Relaxed structures from a DFT study of these cases:
- (cyclopentadienyl)tris(dimethylamido)hafnium adsorbed on a full inhibitor layer of methanethiol (bound by MeSH → CH3S* + ½ H2; 6.3 per nm²) on bare Ru(0001)
- the reaction HfCp(NMe2)3 → C11H22HfN3* + H* (by C-H scission; HfCp(NMe2)3 = (cyclopentadienyl)tris(dimethylamido)hafnium) at a full inhibitor layer of methanethiol (bound by MeSH → CH3S* + ½ H2; 6.3 per nm²) on bare Ru(0001)
- the reaction [CH3S]* + HfCp(NMe2)3 → NMe2* + [CH3S]Hf(C5H5)(NMe2)2 (HfCp(NMe2)3 = (cyclopentadienyl)tris(dimethylamido)hafnium) at a full inhibitor layer of methanethiol (bound by MeSH → CH3S* + ½ H2; 6.3 per nm²) on bare Ru(0001)
- the reaction HfCp(NMe2)3 → Hf(C5H5)(NMe2)2* + NMe2* (HfCp(NMe2)3 = (cyclopentadienyl)tris(dimethylamido)hafnium) at a full inhibitor layer of methanethiol (bound by MeSH → CH3S* + ½ H2; 6.3 per nm²) on bare Ru(0001)
- (cyclopentadienyl)tris(dimethylamido)hafnium adsorbed on a full inhibitor layer of methanethiol (bound by MeSH → CH3S* + ½ H2; 6.3 per nm²), less one molecule per cell, on bare Ru(0001)
- the reaction HfCp(NMe2)3 → C11H22HfN3* + H* (by C-H scission; HfCp(NMe2)3 = (cyclopentadienyl)tris(dimethylamido)hafnium) at a full inhibitor layer of methanethiol (bound by MeSH → CH3S* + ½ H2; 6.3 per nm²), less one molecule per cell, on bare Ru(0001)
- the reaction HfCp(NMe2)3 → Hf(C5H5)(NMe2)2* + NMe2* (HfCp(NMe2)3 = (cyclopentadienyl)tris(dimethylamido)hafnium) at a full inhibitor layer of methanethiol (bound by MeSH → CH3S* + ½ H2; 6.3 per nm²), less one molecule per cell, on bare Ru(0001)
- the reaction [CH3S]* + HfCp(NMe2)3 → NMe2* + [CH3S]Hf(C5H5)(NMe2)2 (HfCp(NMe2)3 = (cyclopentadienyl)tris(dimethylamido)hafnium) at a full inhibitor layer of methanethiol (bound by MeSH → CH3S* + ½ H2; 6.3 per nm²), less one molecule per cell, on bare Ru(0001)

They can include metastable forms and reference structures, such as a clean host or a free molecule. Learned potentials proposed many of the starting structures, and made any amorphous part.

A slab (C21H53HfN3Ru100S10), relaxed in r2SCAN+rVV10 with the first 50 atoms held:
188
Lattice="13.485 0 0 -6.7425 11.6784 0 0 0 30" pbc="T T F"
Ru 0 1.557 6
Ru 2.697 1.557 6
Ru 5.394 1.557 6
Ru 8.091 1.557 6
Ru 10.788 1.557 6
Ru -1.349 3.893 6
Ru 1.348 3.893 6
Ru 4.045 3.893 6
Ru 6.742 3.893 6
Ru 9.439 3.893 6
Ru -2.697 6.229 6
Ru 0 6.229 6
Ru 2.697 6.229 6
Ru 5.394 6.229 6
Ru 8.091 6.229 6
Ru -4.046 8.564 6
Ru -1.349 8.564 6
Ru 1.348 8.564 6
Ru 4.045 8.564 6
Ru 6.742 8.564 6
Ru -5.394 10.9 6
Ru -2.697 10.9 6
Ru 0 10.9 6
Ru 2.697 10.9 6
Ru 5.394 10.9 6
Ru 1.348 0.779 8.126
Ru 4.045 0.779 8.126
Ru 6.742 0.779 8.126
Ru 9.439 0.779 8.126
Ru 12.136 0.779 8.126
Ru 0 3.114 8.126
Ru 2.697 3.114 8.126
Ru 5.394 3.114 8.126
Ru 8.091 3.114 8.126
Ru 10.788 3.114 8.126
Ru -1.349 5.45 8.126
Ru 1.348 5.45 8.126
Ru 4.045 5.45 8.126
Ru 6.742 5.45 8.126
Ru 9.439 5.45 8.126
Ru -2.697 7.786 8.126
Ru 0 7.786 8.126
Ru 2.697 7.786 8.126
Ru 5.394 7.786 8.126
Ru 8.091 7.786 8.126
Ru -4.046 10.121 8.126
Ru -1.349 10.121 8.126
Ru 1.348 10.121 8.126
Ru 4.045 10.121 8.126
Ru 6.742 10.121 8.126
Ru 5.406 1.544 10.241
Ru 2.7 1.552 10.212
Ru 1.342 3.905 10.241
Ru 4.052 3.88 10.223
Ru 9.441 3.889 10.208
Ru -2.693 6.219 10.231
Ru 2.698 6.233 10.223
Ru 5.403 6.221 10.238
Ru -4.049 8.55 10.215
Ru -1.342 8.563 10.23
Ru 1.333 8.577 10.245
Ru 4.043 8.566 10.233
Ru -2.697 10.901 10.237
Ru 2.697 10.892 10.248
Ru 5.402 10.898 10.241
Ru 0.004 1.554 10.253
Ru 8.094 1.554 10.257
Ru 10.785 1.574 10.277
Ru -1.367 3.883 10.273
Ru 6.747 3.88 10.256
Ru 0.004 6.229 10.261
Ru 8.076 6.256 10.267
Ru 6.756 8.55 10.25
Ru -5.409 10.892 10.255
Ru 0.005 10.896 10.252
Ru 9.422 0.747 12.292
Ru 4.036 0.785 12.298
Ru 12.123 0.751 12.338
Ru 2.687 3.12 12.267
Ru 5.413 3.137 12.311
Ru 8.088 3.087 12.306
Ru 0 3.151 12.312
Ru 1.353 5.443 12.318
Ru 4.04 5.438 12.27
Ru 6.711 5.38 12.343
Ru 9.433 5.444 12.259
Ru -1.312 5.507 12.348
Ru -2.701 7.788 12.269
Ru -0.041 7.769 12.345
Ru 2.703 7.786 12.283
Ru 5.419 7.809 12.306
Ru -4.05 10.137 12.28
Ru 1.404 10.123 12.347
Ru 4.031 10.123 12.321
Ru 6.701 10.133 12.288
Ru -1.319 10.157 12.316
Ru 6.746 0.727 12.36
Ru 1.353 0.754 12.364
Ru 10.834 3.114 12.544
Ru 8.032 7.773 12.572
H -6.665 11.609 13.367
S 2.715 1.652 13.997
S 9.308 4.077 14.021
S 2.811 6.283 14.008
S -3.881 8.663 13.987
S -1.146 2.36 14.139
S -0.99 6.787 14.331
S 2.795 10.124 14.316
S -1.029 11.387 14.301
S 5.692 4.217 14.359
S 6.498 7.629 14.356
H 8.995 0.88 14.498
H 7.16 9.948 14.886
C 9.534 0.123 15.098
H 10.563 0.441 15.25
H 7.465 2.711 15.2
H 0.64 5.231 15.35
C 6.494 9.198 15.318
H 5.473 9.583 15.324
H 0.556 9.773 15.309
C 6.524 3.107 15.575
H 5.844 2.273 15.749
H -1.618 4.103 15.732
C 9.273 4.824 15.701
H 8.339 5.39 15.726
C 0.102 6.126 15.661
C 3.385 6.51 15.73
H 4.474 6.468 15.706
C -0.26 10.402 15.659
C 2.94 1.812 15.8
C -1.489 3.028 15.816
H 10.128 5.497 15.772
C -3.794 8.465 15.796
H 0.802 6.911 15.942
H 9.001 0.046 16.049
H 3.557 2.696 15.961
H -2.807 8.044 15.999
H 3.031 7.486 16.064
H 8.905 7.784 16.119
H -1.061 9.778 16.058
H 3.45 0.915 16.158
H 11.091 2.558 16.202
H 1.964 1.931 16.272
H 6.822 8.963 16.331
H -3.917 9.442 16.263
H -0.103 0.456 16.353
H 2.983 5.709 16.351
H 0.079 11.098 16.43
H -0.634 2.793 16.452
H 6.673 3.671 16.499
H 9.289 4.058 16.475
H -0.548 5.908 16.512
H 4.49 10.749 16.994
H -5.355 11.389 17.201
C -6.422 11.567 17.18
H 4.734 8.261 17.584
H 6.997 6.853 17.738
H 11.403 0.619 17.845
C 4.857 11.223 17.91
N 6.287 10.976 18.079
H -2.937 8.259 18.329
H -3.244 10.641 18.448
C 5.234 7.972 18.496
C 6.428 7.221 18.581
H 9.258 7.17 18.844
H 4.291 10.82 18.751
C -3.685 8.076 19.11
N -4.583 9.202 19.245
C -3.827 10.446 19.359
Hf 6.924 9.53 19.53
H -4.492 11.302 19.52
C 4.81 8.266 19.818
C 6.742 7.05 19.953
H -3.134 7.889 20.045
H 3.928 8.824 20.095
H -3.125 10.416 20.205
H 7.599 6.527 20.35
C 5.742 7.69 20.719
H 11.901 0.013 20.764
N 6.928 10.657 21.232
C 5.833 11.524 21.608
H 5.699 7.744 21.796
H 12.939 0.832 21.93
H -4.836 9.78 22.054
C -5.649 10.452 22.34
H 5.239 11.109 22.438
H -5.202 11.4 22.674
H 7.327 10.01 23.212

A slab (C10H30Ru100S10), relaxed in r2SCAN+rVV10 with the first 50 atoms held:
150
Lattice="13.485 0 0 -6.7425 11.6784 0 0 0 25" pbc="T T F"
Ru 0 1.557 6
Ru 2.697 1.557 6
Ru 5.394 1.557 6
Ru 8.091 1.557 6
Ru 10.788 1.557 6
Ru -1.349 3.893 6
Ru 1.348 3.893 6
Ru 4.045 3.893 6
Ru 6.742 3.893 6
Ru 9.439 3.893 6
Ru -2.697 6.229 6
Ru 0 6.229 6
Ru 2.697 6.229 6
Ru 5.394 6.229 6
Ru 8.091 6.229 6
Ru -4.046 8.564 6
Ru -1.349 8.564 6
Ru 1.348 8.564 6
Ru 4.045 8.564 6
Ru 6.742 8.564 6
Ru -5.394 10.9 6
Ru -2.697 10.9 6
Ru 0 10.9 6
Ru 2.697 10.9 6
Ru 5.394 10.9 6
Ru 1.348 0.779 8.126
Ru 4.045 0.779 8.126
Ru 6.742 0.779 8.126
Ru 9.439 0.779 8.126
Ru 12.136 0.779 8.126
Ru 0 3.114 8.126
Ru 2.697 3.114 8.126
Ru 5.394 3.114 8.126
Ru 8.091 3.114 8.126
Ru 10.788 3.114 8.126
Ru -1.349 5.45 8.126
Ru 1.348 5.45 8.126
Ru 4.045 5.45 8.126
Ru 6.742 5.45 8.126
Ru 9.439 5.45 8.126
Ru -2.697 7.786 8.126
Ru 0 7.786 8.126
Ru 2.697 7.786 8.126
Ru 5.394 7.786 8.126
Ru 8.091 7.786 8.126
Ru -4.046 10.121 8.126
Ru -1.349 10.121 8.126
Ru 1.348 10.121 8.126
Ru 4.045 10.121 8.126
Ru 6.742 10.121 8.126
Ru 2.701 1.55 10.224
Ru 5.407 1.546 10.243
Ru 0.002 1.555 10.236
Ru 1.345 3.907 10.242
Ru 4.055 3.878 10.229
Ru 9.443 3.89 10.216
Ru -2.698 6.219 10.235
Ru 2.698 6.232 10.223
Ru 5.403 6.223 10.239
Ru -4.048 8.552 10.219
Ru -1.342 8.564 10.232
Ru 1.331 8.578 10.244
Ru 4.041 8.563 10.23
Ru -2.694 10.9 10.241
Ru 0.003 10.898 10.25
Ru 2.699 10.894 10.248
Ru 5.403 10.888 10.226
Ru 8.097 1.557 10.263
Ru 10.787 1.567 10.267
Ru -1.368 3.884 10.264
Ru 6.748 3.883 10.259
Ru 0.003 6.229 10.258
Ru 8.076 6.261 10.268
Ru 6.759 8.552 10.261
Ru -5.406 10.892 10.255
Ru 9.418 0.749 12.294
Ru 1.34 0.758 12.314
Ru 4.03 0.788 12.305
Ru 12.154 0.752 12.311
Ru 0.006 3.139 12.297
Ru 2.688 3.115 12.28
Ru 5.418 3.143 12.318
Ru 8.088 3.087 12.313
Ru 1.355 5.445 12.314
Ru 4.039 5.443 12.272
Ru 6.712 5.39 12.346
Ru -1.316 5.508 12.339
Ru 9.432 5.456 12.272
Ru -2.702 7.79 12.275
Ru -0.039 7.763 12.345
Ru 2.699 7.786 12.279
Ru 5.415 7.81 12.307
Ru -4.057 10.148 12.289
Ru 1.405 10.127 12.347
Ru 4.038 10.121 12.31
Ru 6.709 10.146 12.279
Ru -1.316 10.16 12.316
Ru 6.754 0.728 12.363
Ru 10.827 3.115 12.557
Ru 8.024 7.78 12.585
S 2.671 1.607 14.007
S -1.151 2.235 14.049
S 9.354 4.074 14.025
S 2.805 6.288 14.009
S -3.879 8.658 14.003
S 5.716 4.272 14.34
S -0.987 6.757 14.324
S 2.79 10.078 14.291
S -1.029 11.394 14.296
S 6.475 7.771 14.371
H 9.393 0.899 14.571
H 6.895 10.227 14.602
C 9.585 0.008 15.192
H 7.436 2.696 15.161
H 0.595 5.103 15.249
C 6.441 9.419 15.198
H 0.565 9.791 15.297
H 5.396 9.661 15.389
H 10.579 0.089 15.63
C 6.571 3.208 15.578
C 0.055 5.972 15.623
C -0.3 10.358 15.635
C 3.368 6.504 15.734
H 4.458 6.503 15.713
C 2.994 1.637 15.805
C 9.62 4.572 15.766
H -2.907 5.09 15.808
C -3.814 8.39 15.81
C -1.263 2.413 15.863
H 5.841 2.461 15.89
H -1.09 9.67 15.938
H 3.635 0.786 16.039
H 3.501 2.576 16.028
H 8.808 5.259 16.005
H 0.751 6.716 16.005
H -2.875 7.867 16.004
H 2.08 11.655 15.971
H -1.122 3.462 16.117
H 2.982 7.459 16.092
H 8.816 7.781 16.1
H 6.994 9.338 16.137
H 11.251 2.056 16.201
H 2.044 1.576 16.334
H -0.467 1.804 16.29
H 2.993 5.673 16.331
H -3.835 9.361 16.304
H 9.594 3.705 16.425
H 6.851 3.832 16.428
H -0.629 5.687 16.427
H -0.044 11.015 16.468

A slab (C21H53HfN3Ru100S10, net moment 0.9 μB), relaxed in r2SCAN+rVV10 with the first 50 atoms held:
188
Lattice="13.485 0 0 -6.7425 11.6784 0 0 0 30" pbc="T T F"
Ru 0 1.557 6
Ru 2.697 1.557 6
Ru 5.394 1.557 6
Ru 8.091 1.557 6
Ru 10.788 1.557 6
Ru -1.349 3.893 6
Ru 1.348 3.893 6
Ru 4.045 3.893 6
Ru 6.742 3.893 6
Ru 9.439 3.893 6
Ru -2.697 6.229 6
Ru 0 6.229 6
Ru 2.697 6.229 6
Ru 5.394 6.229 6
Ru 8.091 6.229 6
Ru -4.046 8.564 6
Ru -1.349 8.564 6
Ru 1.348 8.564 6
Ru 4.045 8.564 6
Ru 6.742 8.564 6
Ru -5.394 10.9 6
Ru -2.697 10.9 6
Ru 0 10.9 6
Ru 2.697 10.9 6
Ru 5.394 10.9 6
Ru 1.348 0.779 8.126
Ru 4.045 0.779 8.126
Ru 6.742 0.779 8.126
Ru 9.439 0.779 8.126
Ru 12.136 0.779 8.126
Ru 0 3.114 8.126
Ru 2.697 3.114 8.126
Ru 5.394 3.114 8.126
Ru 8.091 3.114 8.126
Ru 10.788 3.114 8.126
Ru -1.349 5.45 8.126
Ru 1.348 5.45 8.126
Ru 4.045 5.45 8.126
Ru 6.742 5.45 8.126
Ru 9.439 5.45 8.126
Ru -2.697 7.786 8.126
Ru 0 7.786 8.126
Ru 2.697 7.786 8.126
Ru 5.394 7.786 8.126
Ru 8.091 7.786 8.126
Ru -4.046 10.121 8.126
Ru -1.349 10.121 8.126
Ru 1.348 10.121 8.126
Ru 4.045 10.121 8.126
Ru 6.742 10.121 8.126
Ru 5.407 1.545 10.24
Ru 2.701 1.551 10.212
Ru 1.342 3.904 10.243
Ru 4.053 3.88 10.225
Ru 9.44 3.89 10.208
Ru -2.695 6.221 10.232
Ru 2.698 6.233 10.224
Ru 5.402 6.222 10.237
Ru -4.049 8.551 10.215
Ru -1.342 8.564 10.231
Ru 1.332 8.578 10.246
Ru 4.042 8.565 10.231
Ru -2.695 10.902 10.237
Ru 2.696 10.894 10.248
Ru 5.403 10.896 10.238
Ru 0.002 1.555 10.251
Ru 8.095 1.555 10.26
Ru 10.787 1.572 10.274
Ru -1.367 3.884 10.27
Ru 6.746 3.882 10.256
Ru 0.003 6.229 10.26
Ru 8.075 6.258 10.264
Ru 6.757 8.55 10.25
Ru -5.41 10.892 10.255
Ru 0.004 10.898 10.252
Ru 9.421 0.747 12.295
Ru 4.036 0.786 12.296
Ru 12.123 0.757 12.347
Ru 2.687 3.122 12.272
Ru 5.415 3.139 12.312
Ru 8.087 3.087 12.308
Ru 0.002 3.153 12.311
Ru 1.351 5.444 12.316
Ru 4.038 5.441 12.271
Ru 6.711 5.384 12.342
Ru 9.43 5.448 12.259
Ru -1.315 5.509 12.345
Ru -2.704 7.79 12.272
Ru -0.042 7.768 12.346
Ru 2.702 7.785 12.281
Ru 5.418 7.809 12.306
Ru -4.05 10.14 12.28
Ru 1.405 10.126 12.349
Ru 4.031 10.119 12.315
Ru 6.702 10.132 12.288
Ru -1.318 10.158 12.317
Ru 6.75 0.728 12.364
Ru 1.357 0.756 12.361
Ru 10.826 3.121 12.544
Ru 8.027 7.778 12.577
H -6.664 11.618 13.356
S 2.711 1.638 13.995
S 9.316 4.08 14.02
S 2.801 6.282 14.008
S -3.886 8.669 13.99
S -1.17 2.337 14.108
S 5.695 4.24 14.346
S -1 6.781 14.328
S 2.798 10.082 14.309
S -1.026 11.391 14.301
S 6.489 7.655 14.367
H 9.175 0.87 14.566
H 7.127 9.986 14.877
C 9.605 0.043 15.156
H 7.453 2.73 15.21
H 0.601 5.183 15.321
C 6.466 9.233 15.311
H 5.44 9.604 15.301
H 0.562 9.783 15.308
H 10.649 0.26 15.379
C 6.524 3.155 15.584
C 9.348 4.804 15.707
C 0.068 6.073 15.652
H 4.463 6.43 15.705
C 3.375 6.493 15.73
C -0.257 10.409 15.658
C 2.888 1.672 15.807
H 5.83 2.34 15.791
C -1.502 2.829 15.842
H 8.426 5.386 15.764
H 10.216 5.463 15.759
C -3.824 8.478 15.801
H -1.602 3.911 15.868
H 3.529 2.52 16.05
H 0.77 6.842 15.969
H -2.831 8.085 16.023
H 3.355 0.735 16.116
H 3.04 7.475 16.069
H 8.89 7.772 16.103
H -1.056 9.781 16.056
H 2.277 11.642 16.075
H 11.066 2.346 16.178
H 1.904 1.792 16.256
H 2.958 5.697 16.346
H 6.786 9.021 16.332
H -3.99 9.449 16.269
H 0.078 11.104 16.43
H -0.657 2.509 16.451
H 6.692 3.744 16.489
H 9.37 4.031 16.474
H -0.598 5.836 16.485
H 0.064 0.352 16.846
H 4.712 10.548 17.217
H 7.376 6.671 17.573
H 5.015 7.916 17.595
H -5.169 11.331 17.704
C -6.243 11.45 17.653
C 5.024 10.866 18.219
H 11.513 0.248 18.334
H -2.666 8.279 18.334
N 6.452 10.653 18.421
C 6.789 6.887 18.455
C 5.539 7.546 18.463
H -3.906 7.058 18.637
H 4.44 10.3 18.948
H -3.034 10.564 18.92
C -3.408 7.929 19.064
N -4.354 8.973 19.387
Hf 7.115 9.112 19.669
C 7.127 6.569 19.795
C 5.108 7.642 19.809
C -3.64 10.189 19.76
H -2.847 7.604 19.954
H 8.028 6.074 20.123
H -4.333 10.983 20.051
H 4.192 8.098 20.156
C 6.09 7.035 20.632
H -2.959 10.015 20.606
H 5.701 11.624 20.926
N 6.994 10.064 21.47
H 6.055 6.959 21.708
C 6.174 11.204 21.815
H 0.032 0.322 22.279
H 8.306 8.68 22.345
H 5.38 10.942 22.533
C 7.663 9.518 22.63
H -5.184 10.271 23.117
H 6.953 9.154 23.39

A slab (C20H50HfN3Ru100S9), relaxed in r2SCAN+rVV10 with the first 50 atoms held:
183
Lattice="13.485 0 0 -6.7425 11.6784 0 0 0 30" pbc="T T F"
Ru 0 1.557 6
Ru 2.697 1.557 6
Ru 5.394 1.557 6
Ru 8.091 1.557 6
Ru 10.788 1.557 6
Ru -1.349 3.893 6
Ru 1.348 3.893 6
Ru 4.045 3.893 6
Ru 6.742 3.893 6
Ru 9.439 3.893 6
Ru -2.697 6.229 6
Ru 0 6.229 6
Ru 2.697 6.229 6
Ru 5.394 6.229 6
Ru 8.091 6.229 6
Ru -4.046 8.564 6
Ru -1.349 8.564 6
Ru 1.348 8.564 6
Ru 4.045 8.564 6
Ru 6.742 8.564 6
Ru -5.394 10.9 6
Ru -2.697 10.9 6
Ru 0 10.9 6
Ru 2.697 10.9 6
Ru 5.394 10.9 6
Ru 1.348 0.779 8.126
Ru 4.045 0.779 8.126
Ru 6.742 0.779 8.126
Ru 9.439 0.779 8.126
Ru 12.136 0.779 8.126
Ru 0 3.114 8.126
Ru 2.697 3.114 8.126
Ru 5.394 3.114 8.126
Ru 8.091 3.114 8.126
Ru 10.788 3.114 8.126
Ru -1.349 5.45 8.126
Ru 1.348 5.45 8.126
Ru 4.045 5.45 8.126
Ru 6.742 5.45 8.126
Ru 9.439 5.45 8.126
Ru -2.697 7.786 8.126
Ru 0 7.786 8.126
Ru 2.697 7.786 8.126
Ru 5.394 7.786 8.126
Ru 8.091 7.786 8.126
Ru -4.046 10.121 8.126
Ru -1.349 10.121 8.126
Ru 1.348 10.121 8.126
Ru 4.045 10.121 8.126
Ru 6.742 10.121 8.126
Ru 2.697 1.544 10.247
Ru 10.803 1.54 10.24
Ru 5.394 1.559 10.241
Ru -1.343 3.894 10.243
Ru 1.341 3.892 10.249
Ru 9.446 3.894 10.23
Ru 0.01 6.223 10.24
Ru 2.704 6.224 10.225
Ru 8.089 6.228 10.241
Ru -4.044 8.562 10.218
Ru 1.352 8.578 10.225
Ru 6.748 8.556 10.237
Ru -5.38 10.901 10.237
Ru -0.001 10.898 10.247
Ru 2.693 10.896 10.217
Ru 0.01 1.556 10.252
Ru 8.09 1.567 10.257
Ru 4.054 3.886 10.251
Ru 6.744 3.888 10.267
Ru -2.702 6.246 10.282
Ru 5.405 6.224 10.257
Ru -1.363 8.549 10.256
Ru 4.052 8.584 10.272
Ru -2.698 10.881 10.255
Ru 5.385 10.897 10.266
Ru 1.359 0.791 12.341
Ru 4.043 0.781 12.274
Ru 6.694 0.788 12.323
Ru 9.446 0.79 12.306
Ru 12.136 0.81 12.29
Ru 0.019 3.082 12.335
Ru 2.71 3.086 12.268
Ru 5.397 3.134 12.348
Ru 8.117 3.098 12.32
Ru 10.832 3.082 12.299
Ru -1.304 5.422 12.312
Ru 1.355 5.437 12.307
Ru 9.428 5.431 12.31
Ru 4.035 5.46 12.294
Ru 8.073 7.749 12.295
Ru -0.006 7.792 12.28
Ru 2.678 7.774 12.288
Ru 5.444 7.766 12.303
Ru 1.337 10.095 12.298
Ru 6.725 10.126 12.286
Ru -4.058 10.164 12.32
Ru -1.326 10.167 12.331
Ru 6.721 5.411 12.367
Ru -2.651 7.767 12.558
Ru 4.114 10.096 12.561
S 9.611 3.927 14.027
S 2.729 6.29 14.027
S -4.226 8.634 13.994
S 2.542 10.95 13.994
S -1.122 7.026 14.121
S 5.627 9.495 14.217
S 0.749 1.986 14.289
S 5.776 4.34 14.337
S -0.853 11.387 14.297
H 3.017 3.019 14.546
H 3.509 0.228 14.771
H 7.408 2.639 15.087
C 4.475 0.424 15.248
C 2.103 2.9 15.15
H 5.349 11.655 15.296
H 4.631 1.496 15.353
H 1.721 3.886 15.403
C 6.797 3.406 15.558
H -1.154 8.92 15.591
C 5.774 10.699 15.606
C 10.232 4.142 15.735
H -2.277 4.621 15.66
C -0.951 7.86 15.747
C 3.226 6.508 15.774
H 4.238 6.917 15.772
C -4.292 8.414 15.807
C 2.453 10.706 15.802
H 6.839 10.826 15.793
H -4.083 7.367 16.025
H 2.776 9.687 16.018
H 2.363 2.346 16.055
H 7.419 4.116 16.102
H 0.083 7.723 16.061
H 8.179 8.67 16.117
H 1.406 10.852 16.072
H 10.327 3.159 16.196
H 2.527 7.198 16.249
H -2.252 11.626 16.233
H 6.092 2.947 16.251
H 9.536 4.763 16.299
H 3.205 5.54 16.272
H -3.565 9.07 16.284
H 3.089 11.435 16.301
H -1.626 7.407 16.472
H 5.27 10.305 16.489
H -0.286 3.036 16.553
H 0.76 5.482 16.787
H 1.835 0.224 17.07
H 0.31 1.094 17.231
H 4.733 4.477 17.343
C -0.356 3.669 17.426
C 0.184 4.969 17.543
C 1.123 0.644 17.799
H 4.19 2.861 17.823
C 4.402 3.865 18.196
H 3.733 6.452 18.441
H -6.028 11.472 18.37
C -1.043 3.368 18.629
H 3.592 0.546 18.741
N 1.76 1.605 18.666
N 3.233 4.425 18.839
C -0.146 5.464 18.826
H 11.931 2.442 18.851
H 5.254 3.8 18.892
Hf 1.44 3.54 19.234
H 0.128 6.429 19.228
C 3.476 5.785 19.278
C 2.83 0.965 19.418
C -0.913 4.476 19.494
H 2.597 6.199 19.781
H 2.451 0.141 20.04
H 4.309 5.832 19.996
H 3.334 1.676 20.079
H -1.306 4.556 20.496
N 1.524 3.422 21.282
H -0.344 2.462 21.446
H 3.448 4.222 21.527
C 0.467 2.835 22.077
C 2.632 3.815 22.124
H 0.837 1.983 22.667
H 3.026 2.959 22.694
H 0.034 3.556 22.79
H 2.336 4.577 22.863

A slab (C20H50HfN3Ru100S9), relaxed in r2SCAN+rVV10 with the first 50 atoms held:
183
Lattice="13.485 0 0 -6.7425 11.6784 0 0 0 30" pbc="T T F"
Ru 0 1.557 6
Ru 2.697 1.557 6
Ru 5.394 1.557 6
Ru 8.091 1.557 6
Ru 10.788 1.557 6
Ru -1.349 3.893 6
Ru 1.348 3.893 6
Ru 4.045 3.893 6
Ru 6.742 3.893 6
Ru 9.439 3.893 6
Ru -2.697 6.229 6
Ru 0 6.229 6
Ru 2.697 6.229 6
Ru 5.394 6.229 6
Ru 8.091 6.229 6
Ru -4.046 8.564 6
Ru -1.349 8.564 6
Ru 1.348 8.564 6
Ru 4.045 8.564 6
Ru 6.742 8.564 6
Ru -5.394 10.9 6
Ru -2.697 10.9 6
Ru 0 10.9 6
Ru 2.697 10.9 6
Ru 5.394 10.9 6
Ru 1.348 0.779 8.126
Ru 4.045 0.779 8.126
Ru 6.742 0.779 8.126
Ru 9.439 0.779 8.126
Ru 12.136 0.779 8.126
Ru 0 3.114 8.126
Ru 2.697 3.114 8.126
Ru 5.394 3.114 8.126
Ru 8.091 3.114 8.126
Ru 10.788 3.114 8.126
Ru -1.349 5.45 8.126
Ru 1.348 5.45 8.126
Ru 4.045 5.45 8.126
Ru 6.742 5.45 8.126
Ru 9.439 5.45 8.126
Ru -2.697 7.786 8.126
Ru 0 7.786 8.126
Ru 2.697 7.786 8.126
Ru 5.394 7.786 8.126
Ru 8.091 7.786 8.126
Ru -4.046 10.121 8.126
Ru -1.349 10.121 8.126
Ru 1.348 10.121 8.126
Ru 4.045 10.121 8.126
Ru 6.742 10.121 8.126
Ru 2.697 1.544 10.249
Ru 10.809 1.547 10.229
Ru 5.396 1.56 10.243
Ru 8.085 1.567 10.248
Ru -1.339 3.895 10.229
Ru 1.338 3.892 10.244
Ru 4.052 3.886 10.247
Ru 9.443 3.898 10.229
Ru 0.002 6.225 10.238
Ru 2.705 6.226 10.227
Ru 5.408 6.22 10.246
Ru -4.04 8.566 10.221
Ru 6.752 8.557 10.243
Ru -5.388 10.905 10.246
Ru -2.696 10.888 10.249
Ru 2.695 10.897 10.214
Ru 0.012 1.56 10.251
Ru 6.743 3.889 10.264
Ru -2.695 6.242 10.277
Ru 8.095 6.237 10.259
Ru -1.369 8.55 10.267
Ru 1.353 8.584 10.255
Ru 4.057 8.582 10.268
Ru 0.002 10.898 10.255
Ru 5.379 10.897 10.275
Ru 4.038 0.795 12.277
Ru 6.694 0.786 12.327
Ru 9.453 0.796 12.286
Ru 12.14 0.792 12.292
Ru 0.013 3.09 12.33
Ru 2.711 3.091 12.263
Ru 5.392 3.14 12.35
Ru 8.113 3.094 12.317
Ru 10.82 3.094 12.283
Ru 1.336 5.437 12.301
Ru 9.428 5.431 12.321
Ru -1.295 5.461 12.315
Ru 4.037 5.456 12.291
Ru 0 7.81 12.27
Ru 2.681 7.773 12.294
Ru 5.451 7.805 12.317
Ru 8.072 7.761 12.323
Ru 1.338 10.1 12.325
Ru 6.741 10.143 12.266
Ru -4.042 10.177 12.308
Ru -1.316 10.164 12.341
Ru 1.348 0.791 12.351
Ru 6.72 5.418 12.361
Ru -2.637 7.756 12.547
Ru 4.128 10.093 12.58
S 9.562 3.86 14.014
S 2.674 6.229 14.006
S -4.161 8.697 14.001
S 2.588 11.028 13.992
S 0.585 1.905 14.285
S 5.743 4.375 14.326
S -1.69 6.555 14.326
S -0.821 11.389 14.314
S 4.939 8.797 14.35
H 0.368 8.008 14.537
H 3.54 0.312 14.69
H 2.764 3.037 14.671
H 6.986 10.195 14.681
H 7.33 2.669 15.136
C 4.498 0.488 15.196
C -0.339 7.464 15.183
H 4.68 1.558 15.287
C 1.876 2.78 15.266
C 6.236 9.678 15.294
C 6.754 3.479 15.58
H 1.425 3.696 15.646
C 10.132 3.777 15.75
H -2.291 4.011 15.743
C 2.996 6.292 15.806
H 0.217 6.729 15.765
H -0.814 8.193 15.84
C -3.775 8.691 15.789
C 2.744 11.055 15.807
H 4.078 6.269 15.936
H 6.73 8.937 15.925
H -2.844 9.243 15.918
H 5.73 10.42 15.912
H 10.339 0.006 16.062
H 2.177 2.137 16.096
H 9.962 2.762 16.109
H 7.408 4.197 16.073
H -3.66 7.655 16.108
H 4.454 0.032 16.189
H 2.577 7.217 16.199
H 2.896 10.033 16.153
H 1.815 11.47 16.197
H 6.047 3.082 16.31
H 2.539 5.421 16.274
H -4.587 9.184 16.32
H 9.587 4.501 16.352
H -4.97 11.481 16.637
H -0.515 2.545 16.695
H 0.215 0.503 17.052
H 4.175 4.034 17.223
C 1.087 0.009 17.475
H 0.205 4.993 17.532
C -0.622 2.931 17.7
H 3.999 2.372 17.806
H -5.972 10.712 17.879
C 4.067 3.414 18.126
C -0.251 4.223 18.137
H -3.136 11.559 18.293
N 1.715 0.818 18.493
H 3.087 5.871 18.52
H 4.993 3.531 18.709
H 11.948 1.219 18.797
C -1.173 2.237 18.806
N 2.904 3.788 18.903
C 2.851 0.106 19.061
Hf 1.295 2.621 19.359
C 2.999 5.161 19.356
C -0.555 4.321 19.515
H -4.201 10.825 19.504
H 3.335 0.694 19.844
C -1.132 3.093 19.926
H 2.12 5.444 19.943
H 3.88 5.31 19.999
H -0.385 5.179 20.149
H -1.461 2.855 20.927
N 1.651 2.233 21.336
H 0.142 0.767 21.363
H 3.244 3.552 21.67
C 0.836 1.27 22.044
C 2.62 2.843 22.216
H 1.455 0.488 22.51
H 3.285 2.089 22.667
H 0.241 1.733 22.848
H 2.141 3.381 23.05
